Relaxed surfaces of CrGeSbO6 (P42nm)

Miller indices refer to the conventional cell with roughly a = 4.6 Å, c = 9.1 Å. A slab's termination, or an adsorbate's site, needn't be the most stable one. Unless it was free, the lattice is the bulk crystal's, which may come from another functional.

A (110) slab (16 Cr, 16 Ge, 96 O and 16 Sb atoms), relaxed in r2SCAN+U:
144
Lattice="8.9926 0 0 0 12.8299 0 0 0 26.4921" pbc="T T F"
O 3.011 0.002 7.119
O 8.937 0.001 7.115
O 3.011 6.417 7.119
O 8.937 6.416 7.115
O 6.031 0.003 7.174
O 6.031 6.418 7.174
Ge 7.473 0 8.203
Ge 7.473 6.414 8.203
Sb 1.507 0 8.271
Cr 4.513 0 8.294
O 1.586 2.041 8.344
O 4.42 2.011 8.336
O 7.494 1.981 8.29
O 1.587 4.373 8.341
O 4.42 4.404 8.332
O 7.494 4.434 8.287
Sb 1.507 6.415 8.271
Cr 4.513 6.415 8.294
O 4.42 8.426 8.336
O 7.494 8.396 8.29
O 1.586 8.456 8.344
O 1.587 10.788 8.341
O 4.42 10.819 8.332
O 7.494 10.849 8.287
Cr 0.027 3.207 8.525
Sb 5.989 3.208 8.55
Cr 0.027 9.622 8.525
Sb 5.989 9.623 8.55
Ge 2.987 3.207 8.641
Ge 2.987 9.622 8.641
O 6.071 6.413 9.617
O 8.951 6.413 9.587
O 6.071 12.828 9.617
O 8.951 12.828 9.587
O 2.965 6.413 9.705
O 2.965 12.828 9.705
O 3.003 3.209 10.432
O 8.948 3.208 10.432
O 3.003 9.623 10.432
O 8.948 9.623 10.432
O 6.034 3.209 10.473
O 6.034 9.624 10.473
Ge 2.989 -0.001 11.548
Cr 8.99 0 11.54
Ge 2.989 6.414 11.548
Cr 8.99 6.415 11.54
Sb 6 -0.001 11.561
O 1.539 1.232 11.633
O 4.444 1.234 11.638
O 7.495 1.31 11.618
O 7.495 5.104 11.621
O 1.539 5.183 11.636
O 4.444 5.18 11.64
Sb 6 6.414 11.561
O 1.539 7.647 11.633
O 4.444 7.649 11.638
O 7.495 7.725 11.618
O 7.495 11.519 11.621
O 1.539 11.598 11.636
O 4.444 11.595 11.64
Sb 1.488 3.207 11.732
Cr 4.5 3.207 11.735
Ge 7.487 3.207 11.714
Sb 1.488 9.622 11.732
Cr 4.5 9.622 11.735
Ge 7.487 9.622 11.714
O 6.058 3.206 12.916
O 8.922 3.206 12.916
O 6.058 9.621 12.916
O 8.922 9.621 12.916
O 2.989 3.206 12.993
O 2.989 9.621 12.993
O 2.989 0.001 13.499
O 2.989 6.416 13.499
O 6.058 0.001 13.576
O 8.922 0.001 13.576
O 6.058 6.416 13.576
O 8.922 6.416 13.576
Sb 1.488 0 14.76
Cr 4.5 0 14.756
Ge 7.487 0 14.778
Sb 1.488 6.415 14.76
Cr 4.5 6.414 14.756
Ge 7.487 6.415 14.778
O 7.495 1.897 14.873
O 1.539 1.975 14.859
O 4.444 1.972 14.854
Ge 2.989 3.207 14.943
Sb 6 3.207 14.931
O 1.539 4.44 14.856
O 4.444 4.442 14.852
O 7.494 4.518 14.871
O 7.495 8.312 14.873
O 1.539 8.39 14.859
O 4.444 8.387 14.854
Ge 2.989 9.622 14.943
Sb 6 9.622 14.931
O 1.539 10.854 14.856
O 4.444 10.857 14.852
O 7.494 10.933 14.871
Cr 8.99 3.208 14.952
Cr 8.99 9.623 14.952
O 6.033 -0.001 16.019
O 6.033 6.414 16.019
O 3.003 -0.001 16.06
O 3.003 6.414 16.06
O 8.948 6.413 16.06
O 8.948 12.828 16.06
O 2.965 3.209 16.786
O 2.965 9.624 16.786
O 6.071 3.209 16.875
O 8.951 3.21 16.904
O 6.071 9.624 16.875
O 8.951 9.625 16.904
Ge 2.987 0 17.851
Sb 5.988 0.001 17.942
Ge 2.987 6.415 17.851
Sb 5.988 6.416 17.942
Cr 0.027 -0.001 17.967
Cr 0.027 6.414 17.967
O 1.586 1.166 18.149
O 1.586 7.581 18.149
O 4.42 1.197 18.157
O 7.495 1.227 18.201
Sb 1.507 3.207 18.221
Cr 4.513 3.208 18.198
O 1.586 5.249 18.151
O 4.42 5.219 18.159
O 7.493 5.189 18.205
O 4.42 7.612 18.157
O 7.495 7.642 18.201
Sb 1.507 9.622 18.221
Cr 4.513 9.623 18.198
O 4.42 11.634 18.159
O 7.493 11.604 18.205
O 1.586 11.664 18.151
Ge 7.472 3.207 18.289
Ge 7.472 9.622 18.289
O 6.03 3.208 19.318
O 6.03 9.623 19.318
O 3.011 3.208 19.373
O 8.937 3.207 19.377
O 3.011 9.623 19.373
O 8.937 9.622 19.377

A (103) slab (20 Cr, 20 Ge, 120 O and 20 Sb atoms), relaxed in r2SCAN+U with the first 60 atoms held:
180
Lattice="9.0721 0 0 0 16.311 0 0 0 25.9193" pbc="T T F"
O 0.868 4.395 11.184
O 5.404 4.395 11.184
O 1.352 7.047 11.199
O 5.888 7.047 11.199
O 1.4 12.55 11.184
O 5.936 12.55 11.184
O 0.916 15.202 11.199
O 5.452 15.202 11.199
O 1.406 1.623 11.277
O 5.942 1.623 11.277
O 0.862 9.778 11.277
O 5.398 9.778 11.277
O 3.668 5.843 12.142
O 8.204 5.843 12.142
O 3.136 13.999 12.142
O 7.672 13.999 12.142
O 3.62 0.419 12.209
O 8.157 0.419 12.209
O 3.13 3.061 12.227
O 7.666 3.061 12.227
O 3.184 8.574 12.209
O 7.72 8.574 12.209
O 3.674 11.216 12.227
O 8.21 11.216 12.227
Ge 2.268 1.548 12.954
Ge 6.804 1.548 12.954
Sb 0 4.262 12.96
Sb 4.536 4.262 12.96
Cr 2.268 6.982 12.958
Cr 6.804 6.982 12.958
Ge 0 9.703 12.954
Ge 4.536 9.703 12.954
Sb 2.268 12.418 12.96
Sb 6.804 12.418 12.96
Cr 0 15.137 12.958
Cr 4.536 15.137 12.958
O 1.4 0.024 13.685
O 5.936 0.024 13.685
O 0.916 2.676 13.7
O 5.452 2.676 13.7
O 0.868 8.179 13.685
O 5.404 8.179 13.685
O 1.352 10.831 13.7
O 5.888 10.831 13.7
O 1.406 5.407 13.778
O 5.942 5.407 13.778
O 0.862 13.563 13.778
O 5.398 13.563 13.778
O 3.136 1.472 14.642
O 7.672 1.472 14.642
O 3.668 9.628 14.642
O 8.204 9.628 14.642
O 3.62 4.203 14.71
O 8.157 4.203 14.71
O 3.13 6.845 14.728
O 7.666 6.845 14.728
O 3.184 12.359 14.71
O 7.72 12.359 14.71
O 3.674 15.001 14.728
O 8.21 15.001 14.728
O 3.04 6.43 7.1
O 7.576 6.43 7.1
O 3.764 14.585 7.1
O 8.3 14.585 7.1
O 3.304 1.012 7.213
O 7.84 1.012 7.213
O 3.738 3.694 7.218
O 8.275 3.694 7.218
O 3.5 9.168 7.213
O 8.036 9.168 7.213
O 3.066 11.849 7.218
O 7.602 11.849 7.218
Cr 4.324 7.664 7.947
Cr 8.86 7.664 7.947
Cr 2.48 15.819 7.947
Cr 7.016 15.819 7.947
Ge 4.333 2.192 8.034
Ge 8.869 2.192 8.034
Sb 2.411 4.904 8.014
Sb 6.947 4.904 8.014
Ge 2.471 10.347 8.034
Ge 7.007 10.347 8.034
Sb 4.394 13.06 8.014
Sb 8.93 13.06 8.014
O 1.386 3.266 8.593
O 5.922 3.266 8.593
O 0.882 11.422 8.593
O 5.418 11.422 8.593
O 0.932 0.673 8.69
O 5.468 0.673 8.69
O 0.835 5.994 8.726
O 5.371 5.994 8.726
O 1.336 8.829 8.69
O 5.872 8.829 8.69
O 1.433 14.149 8.726
O 5.969 14.149 8.726
O 3.675 2.093 9.741
O 8.211 2.093 9.741
O 3.658 7.439 9.727
O 8.194 7.439 9.727
O 3.129 10.249 9.741
O 7.665 10.249 9.741
O 3.146 15.595 9.727
O 7.682 15.595 9.727
O 3.183 4.797 9.788
O 7.719 4.797 9.788
O 3.621 12.953 9.788
O 8.157 12.953 9.788
Sb 0.039 0.476 10.447
Sb 4.575 0.476 10.447
Ge 0.031 5.919 10.439
Ge 4.567 5.919 10.439
Sb 2.229 8.632 10.447
Sb 6.766 8.632 10.447
Ge 2.237 14.075 10.439
Ge 6.773 14.075 10.439
Cr 2.242 3.199 10.467
Cr 6.778 3.199 10.467
Cr 0.026 11.354 10.467
Cr 4.563 11.354 10.467
Cr 4.503 2.623 15.454
Cr 9.039 2.623 15.454
Ge 2.307 5.325 15.474
Ge 6.843 5.325 15.474
Sb 4.512 8.04 15.459
Sb 9.048 8.04 15.459
Cr 2.302 10.779 15.454
Cr 6.838 10.779 15.454
Ge 4.497 13.48 15.474
Ge 9.034 13.48 15.474
Sb 2.292 16.196 15.459
Sb 6.828 16.196 15.459
O 1.392 3.789 16.114
O 5.928 3.789 16.114
O 0.876 11.945 16.114
O 5.412 11.945 16.114
O 0.841 1.034 16.179
O 5.378 1.034 16.179
O 0.939 6.459 16.199
O 5.475 6.459 16.199
O 1.427 9.189 16.179
O 5.963 9.189 16.179
O 1.329 14.614 16.199
O 5.866 14.614 16.199
O 3.176 5.2 17.168
O 7.712 5.2 17.168
O 3.682 8.016 17.247
O 8.218 8.016 17.247
O 3.628 13.356 17.168
O 8.164 13.356 17.168
O 3.122 16.171 17.247
O 7.658 16.171 17.247
O 3.679 2.472 17.33
O 8.215 2.472 17.33
O 3.125 10.627 17.33
O 7.662 10.627 17.33
Ge 0.17 0.885 17.864
Ge 4.706 0.885 17.864
Sb 2.11 3.623 17.913
Sb 6.646 3.623 17.913
Ge 2.098 9.04 17.864
Ge 6.634 9.04 17.864
Sb 0.158 11.779 17.913
Sb 4.695 11.779 17.913
Cr 0.238 6.418 17.985
Cr 4.774 6.418 17.985
Cr 2.03 14.573 17.985
Cr 6.566 14.573 17.985
O 1.342 2.048 18.717
O 5.878 2.048 18.717
O 1.531 7.617 18.708
O 6.068 7.617 18.708
O 0.927 10.204 18.717
O 5.463 10.204 18.717
O 0.737 15.772 18.708
O 5.273 15.772 18.708
O 0.953 4.859 18.803
O 5.489 4.859 18.803
O 1.315 13.014 18.803
O 5.851 13.014 18.803

A (101) slab (12 Cr, 12 Ge, 72 O and 12 Sb atoms), relaxed in r2SCAN+U with the first 36 atoms held:
108
Lattice="9.0721 0 0 0 10.0719 0 0 0 25.3448" pbc="T T F"
O 1.4 4.764 11.19
O 5.936 4.764 11.19
O 0.868 9.8 11.19
O 5.404 9.8 11.19
Ge 0 1.413 11.312
Ge 4.536 1.413 11.312
Ge 2.268 6.449 11.312
Ge 6.804 6.449 11.312
O 3.674 3.088 11.433
O 8.21 3.088 11.433
O 3.13 8.124 11.433
O 7.666 8.124 11.433
O 1.352 2.022 12.52
O 5.888 2.022 12.52
O 0.916 7.058 12.52
O 5.452 7.058 12.52
O 3.668 0.51 12.74
O 8.204 0.51 12.74
Sb 2.268 3.767 12.665
Sb 6.804 3.767 12.665
O 3.136 5.546 12.74
O 7.672 5.546 12.74
Sb 0 8.803 12.665
Sb 4.536 8.803 12.665
O 0.862 4.354 13.944
O 5.398 4.354 13.944
O 1.406 9.39 13.944
O 5.942 9.39 13.944
Cr 2.268 1.092 14.014
Cr 6.804 1.092 14.014
Cr 0 6.128 14.014
Cr 4.536 6.128 14.014
O 3.184 2.847 14.155
O 7.72 2.847 14.155
O 3.62 7.883 14.155
O 8.157 7.883 14.155
O 1.686 2.867 6.993
O 6.222 2.867 6.993
O 0.582 7.903 6.993
O 5.118 7.903 6.993
O 3.565 0.787 7.153
O 8.101 0.787 7.153
O 3.239 5.823 7.153
O 7.776 5.823 7.153
Ge 2.349 4.407 7.602
Ge 6.885 4.406 7.602
Ge 4.455 9.442 7.602
Ge 8.991 9.442 7.602
Sb 2.332 1.695 8.503
Sb 6.868 1.695 8.503
O 0.941 5.018 8.492
O 5.477 5.018 8.492
Sb 4.472 6.731 8.503
Sb 9.009 6.731 8.503
O 1.327 10.054 8.492
O 5.864 10.054 8.492
O 3.3 3.416 8.757
O 7.836 3.416 8.757
O 3.504 8.452 8.757
O 8.04 8.452 8.757
O 0.927 2.307 9.852
O 5.464 2.307 9.852
O 1.341 7.343 9.852
O 5.877 7.343 9.852
O 3.239 0.769 10.015
O 7.775 0.769 10.015
Cr 0.048 4.07 10.027
Cr 4.584 4.07 10.027
O 3.565 5.805 10.015
O 8.101 5.805 10.015
Cr 2.22 9.106 10.027
Cr 6.756 9.106 10.027
O 0.858 1.782 15.251
O 5.394 1.782 15.251
O 1.41 6.818 15.251
O 5.946 6.818 15.251
Ge 4.501 3.468 15.361
Ge 9.037 3.468 15.361
Ge 2.303 8.504 15.361
Ge 6.839 8.504 15.361
O 3.185 0.096 15.456
O 7.722 0.096 15.456
O 3.619 5.132 15.456
O 8.155 5.132 15.456
O 1.224 4.108 16.582
O 5.76 4.108 16.582
O 1.044 9.144 16.582
O 5.581 9.144 16.582
O 3.568 2.542 16.718
O 8.104 2.542 16.718
O 3.237 7.578 16.718
O 7.773 7.578 16.718
Sb 0.03 0.802 16.822
Sb 4.566 0.802 16.822
Sb 2.238 5.838 16.822
Sb 6.774 5.838 16.822
Cr 2.22 3.134 17.846
Cr 6.756 3.134 17.846
Cr 0.048 8.17 17.846
Cr 4.584 8.17 17.846
O 1.251 1.624 18.082
O 5.787 1.624 18.082
O 1.017 6.66 18.082
O 5.553 6.66 18.082
O 3.035 4.785 18.216
O 7.571 4.785 18.216
O 3.769 9.821 18.216
O 8.305 9.821 18.216

A (100) slab (8 Cr, 8 Ge, 48 O and 8 Sb atoms), relaxed in r2SCAN+U:
72
Lattice="4.5361 0 0 0 8.9926 0 0 0 31.9874" pbc="T T F"
O 0.646 7.481 7.031
O 0.686 1.581 7.124
O 0.749 4.428 7.088
Cr 0.036 0.048 8.032
Ge 0.175 2.984 8.071
Sb 0.076 5.985 8.06
O 3.58 4.44 8.831
O 3.59 1.592 8.86
O 3.505 7.465 8.885
O 1.342 3.015 9.474
O 1.379 6.029 9.505
O 1.358 8.943 9.455
Sb 2.294 1.496 10.319
Cr 2.306 4.499 10.334
Ge 2.284 7.484 10.306
O 3.224 2.993 11.234
O 3.172 6.05 11.169
O 3.163 8.927 11.164
O 0.897 1.547 11.735
O 0.908 4.443 11.745
O 0.95 7.489 11.68
Ge 0.026 2.992 12.592
Sb 0.025 5.997 12.592
Cr 0.025 8.99 12.587
O 3.693 1.548 13.445
O 3.687 4.443 13.458
O 3.64 7.49 13.5
O 1.372 2.99 13.95
O 1.426 6.049 14.004
O 1.418 8.937 13.993
Sb 2.292 1.498 14.858
Cr 2.292 4.496 14.859
Ge 2.291 7.487 14.86
O 3.158 6.047 15.718
O 3.163 8.937 15.723
O 3.212 2.992 15.77
O 0.944 7.488 16.217
O 0.89 1.55 16.269
O 0.895 4.441 16.264
Cr 0.024 -0.001 17.128
Ge 0.023 2.991 17.127
Sb 0.024 5.995 17.129
O 3.694 1.553 17.983
O 3.686 4.441 17.995
O 3.64 7.487 18.037
O 1.372 2.993 18.487
O 1.425 6.044 18.543
O 1.419 8.939 18.53
Sb 2.293 1.5 19.395
Cr 2.293 4.493 19.401
Ge 2.294 7.488 19.395
O 3.176 8.939 20.243
O 3.218 2.993 20.307
O 3.165 6.043 20.253
O 0.904 1.554 20.818
O 0.895 4.431 20.823
O 0.956 7.49 20.754
Cr 0.038 0.003 21.653
Ge 0.016 2.988 21.681
Sb 0.026 5.992 21.668
O 3.647 1.533 22.482
O 3.626 4.447 22.533
O 3.61 7.511 22.513
O 1.237 2.968 23.103
O 1.322 6.088 23.127
O 1.312 8.936 23.157
Sb 2.344 1.489 23.928
Ge 2.444 7.48 23.916
Cr 2.304 4.545 23.956
O 2.954 6.078 24.863
O 3.017 8.924 24.899
O 2.914 2.985 24.957

A (111) slab (16 Cr, 16 Ge, 96 O and 16 Sb atoms), relaxed in r2SCAN+U with the first 56 atoms held:
144
Lattice="10.0719 0 0 4.0858 12.1619 0 0 0 26.0735" pbc="T T F"
O 6.034 4.74 10.825
O 8.077 10.821 10.825
O 9.803 1.376 11.188
Sb 10.391 3.277 11.17
O 11.07 5.146 11.188
O 11.846 7.457 11.188
Sb 12.434 9.358 11.17
O 13.113 11.227 11.188
O 4.767 1.782 11.55
O 6.81 7.863 11.55
Ge 2.672 5.87 11.672
Ge 4.715 11.95 11.672
O 8.612 3.874 11.805
O 10.655 9.955 11.805
O 2.315 0.517 12.159
Cr 2.994 2.378 12.177
O 3.576 4.271 12.159
O 4.358 6.598 12.159
Cr 5.037 8.459 12.177
O 5.619 10.352 12.159
O 7.351 0.914 12.513
O 9.394 6.995 12.513
Sb 5.355 4.968 12.681
Sb 7.398 11.049 12.681
O 1.239 2.967 12.891
O 3.282 9.048 12.891
Ge 5.665 1.48 13.182
O 6.275 3.293 13.182
O 7.1 5.748 13.182
Ge 7.708 7.561 13.182
O 8.318 9.374 13.182
O 9.143 11.829 13.182
O 2.064 6.074 13.473
O 4.107 12.155 13.473
Cr 8.03 4.07 13.687
Cr 10.073 10.151 13.687
O 3.991 2.043 13.846
O 6.034 8.124 13.846
Sb 8.348 0.579 14.191
O 9.027 2.449 14.209
O 9.803 4.76 14.209
Sb 10.391 6.66 14.191
O 11.07 8.53 14.209
O 11.846 10.841 14.209
O 4.767 5.166 14.571
O 6.81 11.247 14.571
Ge 10.701 3.172 14.693
Ge 12.744 9.253 14.693
O 6.569 1.177 14.826
O 8.612 7.258 14.826
O 1.533 1.573 15.18
O 2.315 3.901 15.18
Cr 2.994 5.762 15.198
O 3.576 7.654 15.18
O 4.358 9.982 15.18
Cr 5.037 11.842 15.198
O 8.789 2.068 6.774
O 9.847 5.211 6.775
O 10.832 8.149 6.774
O 11.89 11.292 6.775
Ge 7.726 0.79 7.356
O 4.133 5.38 7.411
Ge 9.768 6.871 7.356
O 6.176 11.461 7.411
Cr 10.002 3.408 7.571
Cr 12.045 9.489 7.571
O 6.118 1.328 7.775
O 8.161 7.409 7.775
O 1.081 1.776 8.054
O 1.832 4.013 8.055
O 3.124 7.857 8.054
O 3.875 10.094 8.055
Sb 2.516 5.922 8.223
Sb 4.559 12.003 8.223
O 6.819 4.477 8.537
O 8.862 10.558 8.537
Ge 2.635 2.498 8.793
Ge 4.678 8.579 8.793
O 8.779 0.438 8.851
O 10.822 6.519 8.851
O 3.581 0.907 9.049
O 4.35 3.196 9.049
O 5.624 6.988 9.049
O 6.393 9.277 9.049
Cr 5.143 5.039 9.055
Cr 7.186 11.12 9.055
O 9.423 3.602 9.432
O 11.466 9.683 9.432
Sb 5.4 1.569 9.58
Sb 7.443 7.65 9.58
O 3.344 5.644 9.93
O 5.387 11.725 9.93
Ge 7.682 4.186 10.104
Ge 9.725 10.267 10.104
O 7.131 2.345 10.159
O 8.354 5.987 10.16
O 9.174 8.426 10.159
O 10.397 12.068 10.16
O 2.055 2.693 10.477
O 4.098 8.774 10.477
Cr 8.039 0.683 10.701
Cr 10.082 6.764 10.701
O 7.393 4.284 15.555
O 9.436 10.365 15.555
Sb 3.291 2.279 15.768
Sb 5.334 8.36 15.768
O 9.293 0.256 15.889
O 11.336 6.337 15.889
O 4.285 0.609 16.225
O 5.079 3.02 16.233
Ge 5.724 4.84 16.201
O 6.328 6.69 16.225
O 7.122 9.101 16.233
Ge 7.767 10.921 16.201
O 10.021 3.398 16.46
O 12.063 9.479 16.46
O 3.997 5.431 16.872
O 6.04 11.512 16.872
Cr 5.888 1.405 16.986
Cr 7.931 7.485 16.986
O 7.715 2.02 17.277
Sb 8.262 3.987 17.345
O 9.013 5.879 17.319
O 9.758 8.101 17.277
Sb 10.305 10.068 17.345
O 11.056 11.96 17.319
Ge 8.675 0.458 17.535
Ge 10.718 6.539 17.535
O 2.605 2.502 17.591
O 4.648 8.583 17.591
O 6.487 4.587 17.86
O 8.53 10.668 17.86
Cr 10.93 3.083 18.077
Cr 12.973 9.164 18.077
O 10.24 1.203 18.281
O 11.518 4.996 18.277
O 12.283 7.284 18.281
O 13.56 11.077 18.277
O 5.377 1.585 18.459
O 7.42 7.666 18.459
Sb 3.31 5.641 18.673
Sb 5.353 11.722 18.673
O 9.278 3.628 18.904
O 11.321 9.709 18.904

A (102) slab (8 Cr, 8 Ge, 48 O and 8 Sb atoms), relaxed in r2SCAN+U with the first 29 atoms held:
72
Lattice="4.5361 0 0 0 12.7738 0 0 0 27.4276" pbc="T T F"
O 1.352 7.478 11.241
Cr 0 3.11 11.357
O 3.13 11.588 11.469
Ge 2.268 0.44 11.886
O 0.862 4.814 11.852
O 3.668 8.842 11.93
O 1.4 2.078 12.304
Sb 0 10.553 12.423
O 3.184 6.177 12.531
O 0.916 12.254 12.838
Cr 2.268 7.886 12.954
O 3.674 3.59 13.066
O 1.406 9.59 13.449
O 3.136 0.844 13.527
Ge 0 5.216 13.482
O 0.868 6.854 13.901
Sb 2.268 2.555 14.019
O 3.62 10.953 14.127
O 1.352 4.256 14.435
Cr 0 12.662 14.55
O 3.13 8.366 14.662
O 0.862 1.593 15.046
O 3.668 5.621 15.123
Ge 2.268 9.992 15.079
O 1.4 11.63 15.498
Sb 0 7.331 15.616
O 3.184 2.956 15.724
O 0.916 9.032 16.031
Cr 2.268 4.664 16.147
O 3.229 7.402 7.018
O 3.422 4.648 7.721
O 1.662 10.539 7.789
Sb 2.344 8.803 7.878
O 3.063 2.013 8.243
Cr 4.34 6.172 8.22
O 0.854 7.898 8.684
O 3.763 12.099 8.678
Ge 2.438 3.612 8.78
O 1.304 5.227 9.145
Sb 4.39 0.985 9.269
O 3.324 9.412 9.405
O 0.869 2.701 9.508
Cr 2.357 11.163 9.666
O 3.601 6.823 9.852
O 1.439 0.08 10.175
O 3.128 4.062 10.41
Ge 0.051 8.438 10.35
O 0.926 10.074 10.69
Sb 2.225 5.765 10.842
O 3.616 1.427 10.984
O 3.656 0.396 16.219
O 1.416 6.335 16.549
Ge 4.492 2.003 16.704
O 3.186 10.388 16.71
O 0.862 3.632 17.025
Sb 2.319 12.086 17.172
O 3.67 7.652 17.373
O 1.3 1.017 17.617
Cr 0.102 9.354 17.944
O 3.088 5.141 17.956
O 0.93 11.144 18.113
Ge 2.093 6.82 18.183
O 3.593 2.466 18.323
O 1.536 8.355 18.736
Sb 0.128 4.149 18.757
O 3.164 12.609 18.868
O 0.902 5.832 19.238
Cr 2.007 1.428 19.346
Ge 0.031 11.68 19.595
O 3.966 10.067 19.699
O 1.24 3.068 19.881
O 0.888 0.2 20.353

A (212) slab (12 Cr, 12 Ge, 72 O and 12 Sb atoms, net moment 2 μB), relaxed in r2SCAN+U with the first 42 atoms held:
108
Lattice="10.0719 0 0 2.0429 9.9351 0 0 0 25.8104" pbc="T T F"
O 9.803 3.307 10.793
O 3.576 6.36 10.838
Ge 7.708 9.806 10.812
O 4.767 3.804 11.015
Sb 5.355 7.183 11.123
O 3.991 0.608 11.274
Cr 2.994 4.562 11.431
O 7.1 8.078 11.364
O 9.027 1.105 11.496
O 2.064 8.477 11.542
Ge 0.629 1.942 11.737
O 1.239 5.341 11.932
O 2.315 2.784 11.979
Sb 10.391 9.254 12.048
O 6.275 5.74 12.11
O 7.351 3.27 12.196
Cr 8.03 6.633 12.356
O 6.569 0.081 12.471
O 9.803 7.449 12.642
O 1.533 0.567 12.687
Ge 5.665 4.013 12.662
O 4.767 7.946 12.864
Sb 3.312 1.39 12.973
O 3.991 4.75 13.123
O 5.057 2.285 13.213
O 9.027 5.247 13.345
Cr 2.994 8.704 13.28
O 10.093 2.684 13.391
Ge 10.701 6.084 13.586
O 2.315 6.926 13.829
O 11.311 9.483 13.782
Sb 8.348 3.461 13.897
O 7.351 7.412 14.045
O 6.275 9.882 13.96
Cr 5.987 0.84 14.205
O 6.569 4.223 14.32
O 7.76 1.656 14.491
O 1.533 4.709 14.536
Ge 5.665 8.155 14.511
O 2.724 2.153 14.713
Sb 3.312 5.532 14.822
O 3.991 8.893 14.972
O 5.406 7.566 6.866
Sb 7.535 8.964 7.322
O 6.588 5.318 7.424
O 1.298 2.771 7.521
O 9.364 9.563 7.494
Cr 5.079 6.342 7.805
O 2.052 0.189 7.878
O 4.283 4.241 8.032
O 8.356 7.349 8.21
Ge 2.648 3.411 8.344
O 3.445 6.745 8.347
Sb 0.429 1.028 8.427
O 9.419 4.911 8.477
O 8.818 1.792 8.672
Cr 10.051 8.327 8.703
Ge 7.778 5.642 8.75
O 11.87 9.062 8.844
O 3.717 2.094 8.985
O 6.844 9.54 9.133
Sb 5.385 3.107 9.341
O 7.136 3.874 9.447
O 6.012 6.462 9.391
Cr 3.005 0.333 9.572
O 11.085 6.878 9.602
O 2.051 4.352 9.706
Ge 2.696 7.677 9.802
O 1.333 1.271 10.127
O 6.317 1.567 10.102
O 4.343 8.574 10.146
Sb 10.302 5.146 10.197
O 9.387 9.065 10.332
Cr 8.109 2.448 10.425
O 8.541 5.913 10.59
O 5.045 6.46 15.116
Cr 1.014 2.931 15.191
O 9.024 9.403 15.178
O 10.085 6.733 15.265
Ge 8.603 0.319 15.547
O 9.255 3.662 15.638
O 0.251 1.16 15.753
O 5.248 1.614 15.82
O 4.244 4.134 15.789
Sb 8.403 7.622 15.773
O 6.555 8.4 16.184
Cr 5.873 5.068 16.268
O 7.631 5.863 16.344
Ge 3.547 2.522 16.461
O 2.648 6.338 16.458
O 11.584 8.871 16.535
Sb 3.298 9.658 16.592
O 1.932 3.131 16.819
O 2.919 0.688 17.08
O 7.99 1.107 17.131
Ge 8.659 4.572 17.053
Cr 10.889 6.854 17.218
O 7.072 3.701 17.388
Sb 6.239 1.792 17.467
O 9.227 7.785 17.476
O 4.207 8.406 17.819
Cr 6.09 9.288 17.78
O 10.011 5.17 17.87
O 5.096 5.829 17.902
O 4.6 2.715 17.963
Ge 3.577 6.634 17.974
O 5.521 0.201 18.366
O 2.078 6.883 18.791
